Relaxed point defects in SnTe (R3m)

Each is one defect in a periodic cell, named by the atoms that it adds and removes. Nearby atoms may have rearranged, and its site needn't be the most stable one. Unless it was free, the lattice is the bulk crystal's, which may come from another functional.

One Te vacancy (Sn25Te24, charge +2), loosely relaxed in r2SCAN+rVV10:
49
Lattice="0 0 -11.0773 11.1727 6.4505 -3.6924 0 -12.9011 -3.6924" pbc="T T T"
Te 11.143 -3.868 -16.562
Sn 8.885 -5.07 -14.779
Sn 0.031 -12.879 -14.71
Sn 2.274 -9.005 -14.703
Sn 4.466 -5.2 -14.685
Sn 6.764 -1.215 -14.72
Sn 8.959 2.595 -14.702
Te 4.406 -2.579 -12.873
Te 2.201 -6.472 -12.844
Te 6.673 -6.473 -12.823
Te 8.9 -2.559 -12.834
Te 6.679 1.291 -12.836
Te 11.155 1.32 -12.786
Te 8.911 5.142 -12.85
Sn 6.788 3.92 -11.061
Sn 2.301 -11.57 -11.042
Sn 0.035 -7.801 -11.043
Sn 4.47 -7.665 -11.016
Sn 2.27 -3.871 -11.016
Sn 6.803 -3.893 -10.986
Sn 4.506 0.026 -11.011
Sn 8.904 0.02 -10.997
Sn 8.824 -7.804 -10.906
Te 2.222 -1.318 -9.177
Te 6.671 -1.313 -9.153
Te 11.144 -1.347 -9.179
Te 2.22 -9.035 -9.135
Te 4.456 -5.161 -9.132
Te 8.908 -5.182 -9.118
Te 4.394 2.536 -9.084
Te 8.906 2.559 -9.13
Sn 0.046 -2.676 -7.394
Sn 4.434 -2.513 -7.355
Sn 4.426 -10.343 -7.255
Sn 0.026 -10.2 -7.268
Sn 2.325 -6.434 -7.33
Sn 6.727 -6.435 -7.32
Sn 8.95 -2.549 -7.323
Sn 6.764 1.253 -7.321
Te 4.457 -7.767 -5.451
Te 6.741 3.889 -5.509
Te 2.236 -3.919 -5.446
Te 6.722 -3.906 -5.399
Te 4.459 -0.013 -5.444
Te 8.933 -0.015 -5.44
Te 11.144 3.851 -5.425
Sn 0.035 -5.059 -3.605
Sn 2.35 -1.324 -3.572
Te 2.237 1.288 -1.744

One Te vacancy (Sn25Te24, charge -2, atomic moments summing to 1.2 μB), relaxed in r2SCAN+rVV10:
49
Lattice="0 0 -11.0773 11.1727 6.4505 -3.6924 0 -12.9011 -3.6924" pbc="T T T"
Sn 11.134 -6.47 -18.38
Te 11.13 -3.906 -16.499
Sn 2.184 -9.092 -14.663
Sn 6.672 -1.301 -14.678
Sn 8.892 2.582 -14.671
Sn 6.67 -9.048 -14.624
Sn 4.53 -5.201 -14.605
Sn 8.991 -5.21 -14.547
Te 2.175 -6.497 -12.807
Te 6.647 -6.482 -12.79
Sn 11.141 -6.467 -12.83
Te 4.397 -2.567 -12.808
Te 8.873 -2.642 -12.809
Te 6.655 1.267 -12.788
Te 11.128 1.275 -12.786
Te 8.893 5.131 -12.821
Sn 2.122 -3.848 -11.052
Sn 4.435 -7.739 -10.951
Sn 11.06 -4.032 -11.034
Sn 6.64 -3.899 -10.994
Sn 4.389 -0.01 -10.97
Sn 0.004 -7.719 -10.933
Sn 8.932 0.078 -10.911
Sn 11.156 3.945 -10.852
Te 2.198 -9.059 -9.11
Te 4.437 -5.189 -9.084
Te 8.873 -5.185 -9.138
Te 11.152 -1.36 -9.114
Te 2.184 -1.315 -9.116
Te 6.636 -1.321 -9.113
Te 8.883 2.548 -9.093
Te 4.437 2.56 -9.087
Sn 8.905 -2.685 -7.359
Sn 2.207 -6.47 -7.296
Sn 6.683 -6.488 -7.286
Sn 6.687 1.26 -7.256
Sn 11.116 1.253 -7.302
Sn 4.489 -2.587 -7.244
Sn 2.086 1.205 -7.236
Te 4.426 -7.773 -5.403
Te 2.149 -3.898 -5.425
Te 6.672 -3.905 -5.399
Te 4.426 -0.023 -5.415
Te 8.901 -0.018 -5.391
Te 11.118 3.827 -5.447
Te 6.704 3.869 -5.432
Sn 2.035 -1.306 -3.652
Sn 4.553 2.63 -3.647
Te 2.166 1.248 -1.724

One Te vacancy (Sn25Te24, charge +1, atomic moments summing to 0.5 μB), relaxed in r2SCAN+rVV10:
49
Lattice="0 0 -11.0773 11.1727 6.4505 -3.6924 0 -12.9011 -3.6924" pbc="T T T"
Te 11.161 -3.879 -16.534
Sn 2.27 -9.022 -14.697
Sn 4.48 -5.177 -14.691
Sn 8.932 -5.121 -14.727
Sn 6.753 -1.242 -14.717
Sn 8.953 2.607 -14.71
Te 4.392 -2.571 -12.883
Te 8.881 5.128 -12.851
Te 2.211 -6.457 -12.832
Te 6.667 -6.469 -12.828
Te 8.913 -2.585 -12.83
Te 6.673 1.292 -12.831
Te 11.154 1.336 -12.776
Sn 0.041 -7.769 -11.024
Sn 4.481 -7.687 -11.017
Sn 2.265 -3.865 -11.018
Sn 6.773 -3.884 -11.004
Sn 0.03 0.019 -11.018
Sn 4.491 0.027 -11.005
Sn 8.93 0.021 -11.001
Sn 6.733 3.889 -11.031
Te 11.145 -1.364 -9.191
Te 2.219 -9.028 -9.125
Te 4.442 -5.165 -9.144
Te 8.903 -5.2 -9.133
Te 2.222 -1.298 -9.147
Te 6.686 -1.311 -9.139
Te 4.366 2.518 -9.071
Te 8.905 2.552 -9.136
Sn 0.037 -10.265 -7.309
Sn 4.498 -10.303 -7.302
Sn 2.297 -6.43 -7.33
Sn 6.733 -6.448 -7.326
Sn 0.026 -2.603 -7.341
Sn 8.953 -2.554 -7.324
Sn 4.464 -2.527 -7.332
Sn 2.215 1.279 -7.301
Sn 6.754 1.274 -7.323
Sn 8.977 5.182 -7.312
Te 8.922 -0.025 -5.451
Te 6.771 3.908 -5.531
Te 4.453 -7.773 -5.446
Te 2.219 -3.893 -5.443
Te 6.734 -3.912 -5.391
Te 4.465 -0.019 -5.43
Te 11.125 3.855 -5.442
Sn 0.024 -5.091 -3.622
Sn 2.298 -1.284 -3.616
Te 2.25 1.297 -1.737

One Te vacancy (Sn25Te24, charge -1, atomic moments summing to 0.4 μB), relaxed in r2SCAN+rVV10:
49
Lattice="0 0 -11.0773 11.1727 6.4505 -3.6924 0 -12.9011 -3.6924" pbc="T T T"
Sn 0.066 -12.859 -14.735
Sn 2.182 -9.083 -14.727
Sn 6.694 -1.283 -14.699
Sn 8.893 2.614 -14.673
Sn 4.538 -5.17 -14.641
Sn 8.94 -5.112 -14.563
Te 4.441 -2.582 -12.873
Te 0.012 -10.303 -12.808
Te 2.234 -6.453 -12.82
Te 6.735 -6.464 -12.798
Te 8.911 -2.546 -12.801
Te 6.699 1.304 -12.826
Te 8.927 5.147 -12.816
Sn 11.005 -4.276 -11.241
Sn 6.645 -3.833 -11.052
Sn 0.06 -7.713 -10.973
Sn 4.421 -7.734 -10.953
Sn 2.27 -3.856 -11.033
Sn 4.4 -0.021 -11.032
Sn 8.967 0.066 -10.953
Sn 6.77 3.909 -11.036
Te 8.945 -5.181 -9.154
Te 11.159 -1.329 -9.187
Te 2.236 -9.027 -9.133
Te 4.454 -5.161 -9.126
Te 0.005 -5.077 -9.066
Te 2.253 -1.291 -9.116
Te 6.704 -1.289 -9.128
Te 4.407 2.541 -9.113
Te 8.941 2.604 -9.104
Sn 9.435 5.444 -7.518
Sn 2.272 1.313 -7.361
Sn 2.234 -6.458 -7.318
Sn 6.714 -6.508 -7.285
Sn 8.969 -2.555 -7.341
Sn 4.514 -2.535 -7.29
Sn 6.683 1.245 -7.256
Sn 0.044 -2.579 -7.147
Te 6.724 3.882 -5.451
Te 11.158 3.883 -5.468
Te 4.478 -7.756 -5.441
Te 2.258 -3.919 -5.409
Te 6.772 -3.907 -5.375
Te 4.469 -0.007 -5.439
Te 8.933 -0.018 -5.432
Sn 1.763 -1.226 -3.891
Sn 0.001 -5.233 -3.668
Sn 4.576 2.643 -3.677
Te 2.201 1.266 -1.776

One Te vacancy (Sn25Te24, charge -3, atomic moments summing to 0.6 μB), relaxed in r2SCAN+rVV10:
49
Lattice="0 0 -11.0773 11.1727 6.4505 -3.6924 0 -12.9011 -3.6924" pbc="T T T"
Sn 11.138 -6.468 -18.371
Te 11.141 -3.903 -16.485
Sn 6.68 -1.312 -14.693
Sn 8.898 2.586 -14.684
Sn 2.191 -9.1 -14.641
Sn 6.641 -9.064 -14.624
Sn 4.525 -5.169 -14.621
Sn 11.171 -1.267 -14.626
Sn 9.005 -5.274 -14.521
Te 2.174 -6.482 -12.798
Te 6.649 -6.47 -12.814
Te 4.41 -2.574 -12.8
Te 8.88 -2.641 -12.82
Te 6.653 1.264 -12.789
Te 11.13 1.28 -12.783
Te 8.879 5.125 -12.809
Sn 4.432 -7.74 -10.974
Sn 11.074 -4.044 -11.042
Sn 6.649 -3.898 -11.016
Sn 2.125 -3.835 -11.046
Sn 4.385 -0.005 -10.95
Sn 2.001 -11.744 -10.856
Sn 8.952 0.055 -10.926
Sn 11.105 3.988 -10.831
Te 2.212 -9.048 -9.124
Te 4.45 -5.191 -9.101
Te 8.89 -5.191 -9.134
Te 2.191 -1.305 -9.099
Te 6.648 -1.328 -9.104
Te 11.151 -1.347 -9.107
Te 8.896 2.543 -9.122
Te 4.437 2.559 -9.097
Sn 11.115 6.416 -9.103
Sn 8.913 -2.692 -7.352
Sn 4.551 -10.272 -7.33
Sn 2.202 -6.459 -7.307
Sn 6.688 -6.484 -7.299
Sn 6.685 1.258 -7.278
Sn 11.122 1.262 -7.323
Sn 4.49 -2.595 -7.244
Te 4.422 -7.771 -5.403
Te 2.153 -3.891 -5.438
Te 6.676 -3.903 -5.401
Te 4.443 -0.014 -5.434
Te 8.908 -0.007 -5.408
Te 11.123 3.844 -5.44
Te 6.694 3.864 -5.427
Sn 2.033 -1.288 -3.658
Te 2.167 1.251 -1.707

One Sn vacancy (Sn24Te25, charge -2), relaxed in r2SCAN+rVV10:
49
Lattice="0 0 -11.0773 11.1727 6.4505 -3.6924 0 -12.9011 -3.6924" pbc="T T T"
Te 11.161 -3.885 -16.532
Sn 2.241 -9.027 -14.709
Sn 4.495 -5.15 -14.712
Sn 8.98 -5.151 -14.738
Sn 6.733 -1.273 -14.696
Sn 8.994 2.599 -14.73
Te 8.96 5.171 -12.862
Te 2.229 -6.472 -12.826
Te 6.684 -6.467 -12.833
Te 4.407 -2.596 -12.847
Te 8.92 -2.599 -12.823
Te 6.676 1.269 -12.829
Te 11.155 1.294 -12.817
Sn 0.007 -7.82 -11.076
Sn 6.83 3.941 -11.072
Sn 4.516 -7.759 -11.011
Sn 8.948 -7.733 -10.984
Sn 6.806 -3.887 -10.951
Sn 2.236 -3.813 -11.012
Sn 4.48 0.005 -11.021
Sn 8.959 0.018 -11.018
Te 11.131 -1.341 -9.154
Te 2.21 -9.05 -9.147
Te 4.427 -5.197 -9.148
Te 8.904 -5.184 -9.136
Te 2.216 -1.298 -9.148
Te 6.687 -1.289 -9.134
Te 4.419 2.548 -9.145
Te 8.917 2.566 -9.14
Te 11.142 6.428 -9.139
Sn 0.029 -2.549 -7.354
Sn 4.406 -2.535 -7.389
Sn 0.06 -10.336 -7.283
Sn 2.264 -6.433 -7.313
Sn 6.744 -6.414 -7.342
Sn 8.987 -2.611 -7.318
Sn 2.255 1.303 -7.342
Sn 6.715 1.34 -7.321
Te 4.445 -0.017 -5.455
Te 8.887 -0.025 -5.456
Te 4.44 -7.761 -5.446
Te 2.214 -3.882 -5.44
Te 6.7 -3.893 -5.431
Te 11.14 3.849 -5.441
Te 6.695 3.861 -5.439
Sn 0.04 -5.065 -3.566
Sn 2.259 -1.228 -3.597
Sn 4.359 2.516 -3.545
Te 2.194 1.262 -1.743

One interstitial Te atom (Sn25Te26, charge -2), loosely relaxed in r2SCAN+rVV10:
51
Lattice="0 0 -11.0773 11.1727 6.4505 -3.6924 0 -12.9011 -3.6924" pbc="T T T"
Te 11.101 -3.753 -16.648
Sn 4.552 -5.222 -14.744
Sn 11.082 -1.21 -14.7
Sn 8.989 2.618 -14.701
Sn 9.016 -5.177 -14.648
Sn 6.783 -1.407 -14.622
Te 6.829 -6.493 -12.948
Te 6.758 1.221 -12.933
Te 9.151 5.26 -12.906
Te 2.156 -6.497 -12.809
Te 11.141 1.345 -12.786
Te 4.479 -2.718 -12.747
Te 8.944 -2.684 -12.7
Sn 6.866 3.939 -11.262
Sn 4.59 -7.825 -11.191
Sn 4.53 0.004 -11.106
Sn 8.961 0.069 -11.063
Sn 1.682 -11.802 -11.039
Sn 6.721 -3.976 -10.975
Sn 2.296 -3.891 -10.979
Sn 0.064 0.027 -11.021
Sn 11.122 -3.8 -10.885
Te 4.759 2.729 -9.744
Te 9.029 2.687 -9.299
Te 6.604 -1.358 -9.157
Te 2.315 -1.289 -9.191
Te 4.457 -5.312 -9.139
Te 8.904 -5.18 -9.078
Te 11.103 -1.247 -9.077
Te 1.827 -8.811 -8.923
Te 11.15 6.384 -8.896
Sn 6.79 1.363 -7.613
Sn 6.786 -6.459 -7.323
Sn 2.201 -6.392 -7.272
Sn 4.495 -2.695 -7.289
Sn 0.08 -2.521 -7.284
Sn 8.919 -2.536 -7.344
Sn 11.131 1.307 -7.265
Sn 8.968 5.146 -7.21
Te 4.163 2.269 -6.639
Te 4.444 -7.712 -5.554
Te 8.792 0.031 -5.473
Te 6.76 -3.959 -5.386
Te 11.167 3.811 -5.363
Te 6.86 3.948 -5.358
Te 2.186 -3.89 -5.332
Te 4.512 -0.542 -5.128
Sn 2.268 -8.972 -3.719
Sn 4.396 2.493 -3.703
Sn 2.282 -1.427 -3.475
Te 2.249 1.28 -1.765

One interstitial Te atom (Sn25Te26, charge -1, atomic moments summing to 0.6 μB), loosely relaxed in r2SCAN+rVV10:
51
Lattice="0 0 -11.0773 11.1727 6.4505 -3.6924 0 -12.9011 -3.6924" pbc="T T T"
Te 11.073 -3.775 -16.631
Sn 6.843 -8.924 -14.897
Sn 4.523 -5.188 -14.706
Sn 8.943 -5.154 -14.656
Sn 11.12 -1.244 -14.697
Sn 8.962 2.62 -14.657
Sn 6.818 -1.35 -14.605
Te 6.73 1.283 -12.922
Te 9.103 5.236 -12.896
Te 2.192 -6.498 -12.813
Te 6.729 -6.504 -12.849
Te 4.465 -2.69 -12.771
Te 11.159 1.333 -12.807
Te 8.959 -2.658 -12.741
Sn 4.526 0.035 -11.088
Sn 8.98 0.089 -11.082
Sn 1.637 -11.803 -11.025
Sn 4.52 -7.869 -11.033
Sn 2.295 -3.891 -11.002
Sn 6.699 -3.939 -10.987
Sn 0.051 0.024 -11.046
Sn 8.927 -7.742 -10.894
Sn 11.157 -3.813 -10.922
Te 4.712 2.719 -9.681
Te 9.077 2.702 -9.349
Te 4.463 -5.297 -9.159
Te 2.316 -1.257 -9.212
Te 8.907 -5.166 -9.105
Te 6.631 -1.307 -9.149
Te 11.099 -1.247 -9.116
Te 6.816 -8.956 -9.03
Te 1.941 -8.885 -9.004
Te 11.09 6.374 -8.908
Sn 7.014 1.337 -7.585
Sn 4.412 -10.295 -7.399
Sn 2.202 -6.421 -7.297
Sn 6.788 -6.433 -7.326
Sn 4.513 -2.643 -7.324
Sn 0.111 -2.528 -7.328
Sn 8.921 -2.538 -7.343
Te 4.295 1.915 -6.717
Te 4.45 -7.705 -5.54
Te 2.188 -3.898 -5.366
Te 6.732 -3.928 -5.388
Te 8.844 0.008 -5.44
Te 11.138 3.805 -5.355
Te 4.448 -0.572 -5.1
Sn 2.283 -8.97 -3.717
Sn 0.03 -5.146 -3.605
Sn 2.168 -1.414 -3.445
Te 2.238 1.286 -1.778

One interstitial Sn atom (Sn26Te25, charge +4), relaxed in r2SCAN+rVV10:
51
Lattice="0 0 -11.0773 11.1727 6.4505 -3.6924 0 -12.9011 -3.6924" pbc="T T T"
Sn 11.087 -6.498 -18.405
Te 11.096 -3.857 -16.55
Sn 11.106 -1.224 -14.769
Sn 2.242 -9.021 -14.688
Sn 8.927 -5.163 -14.706
Sn 4.491 -5.044 -14.664
Sn 8.973 2.61 -14.728
Sn 6.84 -1.359 -14.609
Te 2.182 -6.466 -12.859
Te 6.707 -6.452 -12.846
Te 9.002 -2.659 -12.772
Te 4.462 -2.593 -12.805
Te 6.739 1.231 -12.798
Te 11.092 1.341 -12.826
Te 8.922 5.152 -12.845
Sn 4.5 -7.543 -11.137
Sn 2.238 -3.929 -11.077
Sn 8.902 -7.76 -10.962
Sn 6.76 -3.861 -11.018
Sn 4.48 0.001 -10.996
Sn 9.051 -0.039 -10.969
Sn 11.165 3.861 -11.016
Sn 6.718 3.878 -10.936
Te 4.461 -5.245 -9.159
Te 2.208 -1.366 -9.164
Te 6.666 -1.333 -9.17
Te 4.419 2.55 -9.17
Te 8.942 2.582 -9.151
Te 1.935 -8.66 -9.052
Te 8.923 -5.17 -9.122
Te 11.162 -1.294 -9.112
Te 11.17 6.444 -9.118
Sn 1.803 1.041 -7.525
Sn 4.493 -2.679 -7.393
Sn 8.89 -2.548 -7.385
Sn 6.897 1.217 -7.443
Sn 0.041 -10.301 -7.28
Sn 6.746 -6.437 -7.345
Sn 2.245 -6.301 -7.223
Sn 4.018 2.315 -6.008
Te 8.867 0.027 -5.462
Te 6.673 3.851 -5.486
Te 4.44 -7.682 -5.412
Te 6.712 -3.972 -5.444
Te 2.204 -3.78 -5.388
Te 4.641 -0.453 -5.37
Te 11.16 3.861 -5.429
Sn 0.039 -5.117 -3.632
Sn 2.275 -1.267 -3.589
Sn 4.534 2.616 -3.085
Te 2.241 1.29 -1.733

One interstitial Sn atom (Sn26Te25, charge +2), relaxed in r2SCAN+rVV10:
51
Lattice="0 0 -11.0773 11.1727 6.4505 -3.6924 0 -12.9011 -3.6924" pbc="T T T"
Te 11.134 -3.89 -16.512
Sn 2.215 -9.017 -14.754
Sn 4.483 -5.11 -14.704
Sn 8.978 -5.114 -14.74
Sn 6.7 -1.293 -14.68
Sn 11.11 6.413 -14.677
Sn 11.17 -1.291 -14.647
Sn 9.031 2.584 -14.637
Te 2.168 -6.502 -12.824
Te 6.684 -6.468 -12.814
Te 4.397 -2.677 -12.823
Te 8.867 -2.62 -12.805
Te 6.68 1.278 -12.823
Te 8.938 5.157 -12.808
Sn 4.468 -7.383 -11.139
Sn 4.473 -0.029 -11.063
Sn 2.234 -3.882 -10.996
Sn 6.735 -3.872 -11.022
Sn 11.095 -3.868 -10.975
Sn 8.987 -0.014 -11.007
Sn 6.682 3.857 -11.02
Sn 4.637 -10.216 -10.121
Te 4.384 2.523 -9.485
Te 11.154 6.434 -9.175
Te -0.001 -5.196 -9.054
Te 4.439 -5.221 -9.11
Te 8.881 -5.17 -9.085
Te 2.206 -1.318 -9.125
Te 6.627 -1.323 -9.131
Te 11.053 -1.31 -9.129
Te 8.917 2.569 -9.123
Te 1.951 -8.995 -9.038
Sn 0.062 -2.572 -7.358
Sn 7.01 1.116 -7.449
Sn 2.231 -6.455 -7.296
Sn 6.757 -6.377 -7.252
Sn 4.47 -2.583 -7.261
Sn 8.928 -2.575 -7.306
Sn 1.985 1.144 -7.3
Sn 8.939 5.16 -7.222
Te 4.449 -7.76 -5.437
Te 2.166 -3.916 -5.421
Te 6.678 -3.859 -5.362
Te 8.867 -0.003 -5.423
Te 11.141 3.82 -5.394
Te 4.363 -0.264 -5.345
Te 7.009 4.041 -5.266
Sn 0.012 -5.131 -3.636
Sn 2.202 -1.362 -3.591
Sn 4.418 2.547 -3.285
Te 2.155 1.239 -1.793

Te in place of one Sn atom (Sn49Te51, charge +2), relaxed in r2SCAN+rVV10:
100
Lattice="11.1727 -6.4505 -7.3849 0 12.9011 -7.3849 11.1727 6.4505 7.3849" pbc="T T T"
Sn 11.181 3.946 -11.114
Sn 8.929 7.813 -11.072
Sn 13.421 7.814 -11.073
Te 8.942 2.515 -9.059
Te 13.404 2.511 -9.054
Te 6.715 6.375 -9.056
Te 11.175 6.358 -9.056
Te 15.635 6.376 -9.058
Te 4.475 10.261 -9.05
Te 17.883 10.265 -9.054
Te 11.173 -1.362 -9.047
Te 8.946 10.248 -9.038
Te 13.403 10.251 -9.038
Sn 8.94 -2.477 -7.372
Sn 13.405 -2.481 -7.372
Sn 6.713 1.347 -7.411
Sn 15.642 1.345 -7.409
Sn 11.173 1.352 -7.388
Sn 4.469 5.223 -7.41
Sn 8.944 5.214 -7.397
Sn 13.412 5.216 -7.399
Sn 2.235 9.109 -7.401
Sn 6.709 9.08 -7.39
Sn 11.177 9.068 -7.386
Sn 15.649 9.087 -7.393
Sn 20.131 9.111 -7.407
Sn 4.558 12.916 -7.312
Sn 17.81 12.93 -7.323
Te 8.932 -0.071 -5.352
Te 13.413 -0.075 -5.355
Te 4.448 7.673 -5.369
Te 8.928 7.656 -5.36
Te 13.425 7.659 -5.365
Te 17.901 7.678 -5.373
Te 6.691 11.543 -5.358
Te 11.181 11.493 -5.371
Te 2.194 11.583 -5.416
Te 15.66 11.55 -5.368
Te 20.165 11.584 -5.42
Te 11.171 -3.792 -5.253
Te 6.68 3.779 -5.333
Te 11.174 3.782 -5.348
Te 15.668 3.782 -5.338
Sn 17.941 10.401 -3.752
Sn 6.689 -1.232 -3.677
Sn 11.175 -1.174 -3.697
Sn 15.665 -1.232 -3.68
Sn 4.442 2.646 -3.724
Sn 8.939 2.642 -3.693
Sn 13.415 2.642 -3.696
Sn 17.915 2.656 -3.733
Sn 2.227 6.521 -3.705
Sn 6.69 6.525 -3.699
Sn 11.183 6.504 -3.701
Sn 15.667 6.529 -3.704
Sn 20.128 6.526 -3.71
Sn 4.418 10.39 -3.743
Sn 8.962 10.359 -3.688
Sn 13.412 10.369 -3.693
Sn 11.179 14.22 -3.705
Sn 6.693 14.263 -3.68
Sn 15.663 14.262 -3.684
Te 11.179 16.618 -1.803
Te 2.297 1.236 -1.697
Te 20.042 1.25 -1.71
Te 4.462 5.087 -1.676
Te 8.932 5.088 -1.679
Te 13.418 5.086 -1.681
Te 17.887 5.093 -1.681
Te 6.683 8.971 -1.689
Te 11.178 8.955 -1.688
Te 15.668 8.975 -1.691
Te 8.944 12.823 -1.687
Te 13.416 12.824 -1.686
Te 6.724 1.218 -1.639
Te 15.632 1.22 -1.647
Te 11.174 1.253 -1.618
Sn 8.946 0.054 0.008
Sn 13.411 0.057 0.002
Sn 6.686 3.931 -0.013
Sn 15.666 3.931 -0.02
Sn 11.177 3.966 -0.001
Sn 8.921 7.794 -0.037
Sn 13.441 7.794 -0.036
Sn 6.716 11.677 -0.028
Sn 11.182 11.686 -0.021
Te 4.473 2.523 2.032
Te 8.958 2.5 2.037
Te 13.397 2.499 2.035
Te 17.879 2.526 2.029
Te 6.705 6.389 2.023
Te 11.179 6.406 2.018
Te 15.647 6.385 2.018
Te 13.409 10.247 2.014
Te 8.95 10.253 2.01
Te 11.178 14.123 1.998
Sn 8.952 5.194 3.64
Sn 13.406 5.193 3.637
Sn 11.179 9.114 3.661
Te 11.173 6.72 7.121

Sn in place of one Te atom (Sn51Te49, charge -2), relaxed in r2SCAN+rVV10:
100
Lattice="11.1727 -6.4505 -7.3849 0 12.9011 -7.3849 11.1727 6.4505 7.3849" pbc="T T T"
Sn 11.166 4.075 -10.982
Sn 9.124 7.704 -10.953
Sn 13.25 7.72 -10.985
Te 13.402 2.523 -9.053
Te 6.689 6.399 -9.065
Sn 11.173 6.437 -9.119
Te 15.645 6.399 -9.062
Te 8.925 10.266 -9.075
Te 13.422 10.268 -9.075
Te 11.166 -1.359 -9.038
Te 8.928 2.522 -9.049
Te 4.465 10.27 -9.035
Te 17.874 10.274 -9.036
Sn 9.043 5.308 -7.488
Sn 13.301 5.302 -7.488
Sn 11.177 8.977 -7.513
Sn 11.169 -6.411 -7.39
Sn 8.921 -2.535 -7.375
Sn 13.423 -2.528 -7.371
Sn 6.701 1.357 -7.391
Sn 11.174 1.359 -7.388
Sn 15.641 1.365 -7.391
Sn 4.474 5.225 -7.391
Sn 17.864 5.226 -7.389
Sn 2.218 9.094 -7.383
Sn 6.715 9.097 -7.389
Sn 15.644 9.098 -7.394
Sn 20.125 9.093 -7.377
Te 11.17 -3.934 -5.38
Te 8.928 -0.062 -5.361
Te 13.412 -0.057 -5.362
Te 6.671 3.801 -5.36
Te 11.164 3.812 -5.359
Te 15.659 3.799 -5.36
Te 4.457 7.682 -5.361
Te 13.393 7.687 -5.351
Te 17.87 7.676 -5.357
Te 2.224 11.547 -5.363
Te 11.17 11.54 -5.382
Te 6.699 11.563 -5.359
Te 15.632 11.558 -5.359
Te 20.108 11.552 -5.366
Te 8.941 7.69 -5.35
Sn 6.704 -1.258 -3.697
Sn 15.644 -1.253 -3.699
Sn 11.182 -1.237 -3.713
Sn 4.484 2.645 -3.688
Sn 17.846 2.642 -3.692
Sn 8.932 2.658 -3.708
Sn 13.409 2.669 -3.702
Sn 2.217 6.525 -3.685
Sn 6.719 6.512 -3.714
Sn 11.184 6.516 -3.657
Sn 15.623 6.505 -3.709
Sn 20.124 6.523 -3.69
Sn 4.456 10.402 -3.7
Sn 8.956 10.382 -3.706
Sn 13.385 10.38 -3.706
Sn 17.882 10.397 -3.702
Sn 11.17 14.196 -3.719
Sn 6.674 14.275 -3.701
Sn 15.663 14.271 -3.701
Te 2.211 1.222 -1.661
Te 6.694 1.211 -1.661
Te 11.169 1.228 -1.69
Te 15.635 1.216 -1.663
Te 20.112 1.216 -1.667
Te 4.458 5.1 -1.657
Te 8.919 5.097 -1.662
Te 13.408 5.1 -1.664
Te 17.875 5.089 -1.657
Te 6.696 8.973 -1.684
Te 11.168 8.982 -1.656
Te 15.639 8.966 -1.682
Te 8.931 12.846 -1.657
Te 13.394 12.846 -1.66
Te 11.166 16.699 -1.684
Sn 4.456 0.081 0.02
Sn 8.947 0.052 -0.006
Sn 13.395 0.052 -0.006
Sn 17.874 0.084 0.019
Sn 6.663 3.891 0.043
Sn 11.172 3.936 -0.013
Sn 8.932 7.799 -0.008
Sn 13.41 7.798 -0.004
Sn 11.161 11.714 0.045
Sn 15.697 3.878 0.062
Te 4.469 2.532 2.03
Te 8.94 2.517 2.02
Te 13.391 2.519 2.02
Te 17.856 2.533 2.018
Te 6.703 6.384 2.018
Te 11.168 6.387 2.028
Te 15.636 6.388 2.026
Te 8.924 10.247 2.028
Te 13.398 10.253 2.029
Te 11.169 14.141 2.035
Sn 8.941 5.212 3.681
Sn 13.409 5.216 3.688
Sn 11.165 9.094 3.692
